Relaxed structures from a DFT study of a free-standing (110) film of 4 cation layers cut from anatase (I41/amd) TiO2; bare

They can include metastable forms, forms that only their symmetry keeps from distorting, and reference structures, such as a clean host or a free molecule. Many lattices were held, and may come from another functional. Learned potentials proposed many of the starting structures, and made any amorphous part.

A film (8 O and 4 Ti atoms), relaxed in r2SCAN+rVV10:
12
Lattice="5.3382 0 0 2.6691 4.7649 0 0 0 18.4" pbc="T T F"
O 2.764 1.751 7.027
O 5.236 3.011 7.02
Ti 5.331 4.762 7.572
Ti 4.004 2.377 8.225
O 3.949 4.407 8.642
O 4.034 0.34 8.653
O 5.316 2.021 9.72
O 2.732 2.719 9.767
Ti 2.664 4.754 10.166
Ti 1.335 2.37 10.819
O 1.215 0.622 11.38
O 6.751 4.125 11.355
